Relaxed point defects in LaRuSi (P4/nmm)

Each is one defect in a periodic cell, named by the atoms that it adds and removes. Nearby atoms may have rearranged, and its site needn't be the most stable one. Unless it was free, the lattice is the bulk crystal's, which may come from another functional.

One La vacancy (La15Ru16Si16), relaxed in r2SCAN:
47
Lattice="0 -8.493 7.1922 -8.493 0 7.1922 -16.986 -16.986 14.3844" pbc="T T T"
La -3.185 -3.185 4.922
Si -5.285 -5.285 6.01
Ru -5.325 -7.431 7.107
Ru -7.431 -5.325 7.107
Ru -1.07 -7.431 7.184
Ru -7.431 -1.07 7.184
Si -7.431 -7.431 8.232
Si -3.214 -7.431 8.335
Si -7.431 -3.214 8.335
La -9.528 -9.528 9.405
La -5.335 -9.528 9.405
La -9.528 -5.335 9.405
La -11.678 -11.678 12.114
La -7.431 -11.666 12.136
La -11.666 -7.431 12.136
La -7.431 -7.431 12.113
Si -13.797 -13.797 13.208
Si -9.578 -13.778 13.202
Si -13.778 -9.578 13.202
Si -9.558 -9.558 13.208
Ru -9.537 -15.924 14.299
Ru -15.924 -9.537 14.299
Ru -13.792 -15.924 14.376
Ru -15.924 -13.792 14.376
Ru -11.681 -13.791 14.392
Ru -13.791 -11.681 14.392
Ru -9.564 -11.675 14.392
Ru -11.675 -9.564 14.392
Si -15.924 -15.924 15.474
Si -11.649 -15.924 15.527
Si -15.924 -11.649 15.527
Si -11.678 -11.678 15.589
La -18.024 -18.024 16.645
La -13.825 -18.024 16.645
La -18.024 -13.825 16.645
La -13.825 -13.825 16.645
La -15.924 -20.183 19.328
La -20.183 -15.924 19.328
Si -18.051 -22.29 20.4
Si -22.29 -18.051 20.4
Si -18.071 -18.071 20.394
Ru -20.168 -22.284 21.584
Ru -22.284 -20.168 21.584
Ru -18.057 -20.174 21.584
Ru -20.174 -18.057 21.584
Si -20.171 -20.171 22.782
La -22.321 -22.321 23.79

One Ru vacancy (La16Ru15Si16), relaxed in r2SCAN:
47
Lattice="0 -8.493 7.1922 -8.493 0 7.1922 -16.986 -16.986 14.3844" pbc="T T T"
La -3.194 -3.194 4.93
Si -5.308 -5.313 6.022
Ru -5.308 -7.431 7.192
Ru -1.065 -7.431 7.195
Ru -7.427 -5.313 7.192
Ru -3.189 -5.313 7.192
Ru -5.308 -3.188 7.189
Ru -7.451 -1.081 7.192
Si -7.426 -7.431 8.363
Si -3.19 -7.431 8.363
Si -7.437 -3.209 8.377
La -9.545 -9.546 9.454
La -5.308 -9.521 9.477
La -9.545 -5.317 9.454
La -11.687 -11.669 12.122
La -7.423 -11.687 12.122
La -11.711 -7.431 12.099
La -7.391 -7.431 12.22
Si -9.531 -13.795 13.199
Si -9.578 -9.56 13.199
Si -13.801 -9.549 13.214
Si -13.801 -13.812 13.294
Ru -9.551 -15.924 14.387
Ru -15.944 -13.782 14.384
Ru -11.659 -13.782 14.384
Ru -13.801 -11.674 14.381
Ru -9.555 -11.678 14.384
Ru -15.92 -9.55 14.384
Ru -11.682 -9.55 14.384
Si -15.914 -15.924 15.475
Si -11.689 -15.924 15.475
Si -15.93 -11.654 15.57
Si -11.672 -11.654 15.57
La -13.801 -18.007 16.549
La -13.801 -13.841 16.549
La -18.057 -18.039 16.646
La -18.057 -13.81 16.646
La -15.916 -20.162 19.315
La -15.891 -15.924 19.292
La -20.211 -15.924 19.412
Si -18.071 -22.288 20.391
Si -18.024 -18.053 20.391
Si -22.294 -18.037 20.486
Ru -18.048 -20.171 21.577
Ru -20.152 -18.067 21.577
Si -20.165 -20.195 22.762
La -22.294 -22.328 23.861

One Si vacancy (La16Ru16Si15), relaxed in r2SCAN:
47
Lattice="0 -8.493 7.1922 -8.493 0 7.1922 -16.986 -16.986 14.3844" pbc="T T T"
La -3.185 -3.185 4.925
Si -5.299 -5.299 6.012
Ru -5.318 -7.431 7.165
Ru -1.098 -7.431 7.206
Ru -7.431 -5.318 7.165
Ru -7.431 -1.098 7.206
Si -7.431 -7.431 8.357
Si -3.225 -7.431 8.356
Si -7.431 -3.225 8.356
La -9.53 -9.53 9.472
La -5.333 -9.53 9.472
La -9.53 -5.333 9.472
La -11.678 -11.678 12.117
La -7.431 -11.655 12.159
La -11.655 -7.431 12.159
La -7.431 -7.431 12.232
Si -9.564 -13.792 13.204
Si -13.792 -9.564 13.204
Si -13.786 -13.786 13.26
Si -9.57 -9.57 13.26
Ru -13.765 -15.924 14.398
Ru -9.545 -15.924 14.357
Ru -15.924 -13.765 14.398
Ru -11.662 -13.79 14.409
Ru -13.79 -11.662 14.409
Ru -9.566 -11.694 14.409
Ru -11.694 -9.566 14.409
Ru -15.924 -9.545 14.357
Si -11.638 -15.924 15.548
Si -15.924 -11.638 15.548
Si -11.678 -11.678 15.597
La -17.99 -17.99 16.51
La -13.859 -17.99 16.51
La -17.99 -13.859 16.51
La -13.859 -13.859 16.51
La -15.924 -20.194 19.351
La -20.194 -15.924 19.351
La -15.924 -15.924 19.367
Si -18.057 -18.057 20.396
Si -18.063 -22.279 20.452
Si -22.279 -18.063 20.452
Ru -20.187 -22.283 21.601
Ru -22.283 -20.187 21.601
Ru -18.059 -20.155 21.601
Ru -20.155 -18.059 21.601
Si -20.171 -20.171 22.789
La -22.319 -22.319 23.856
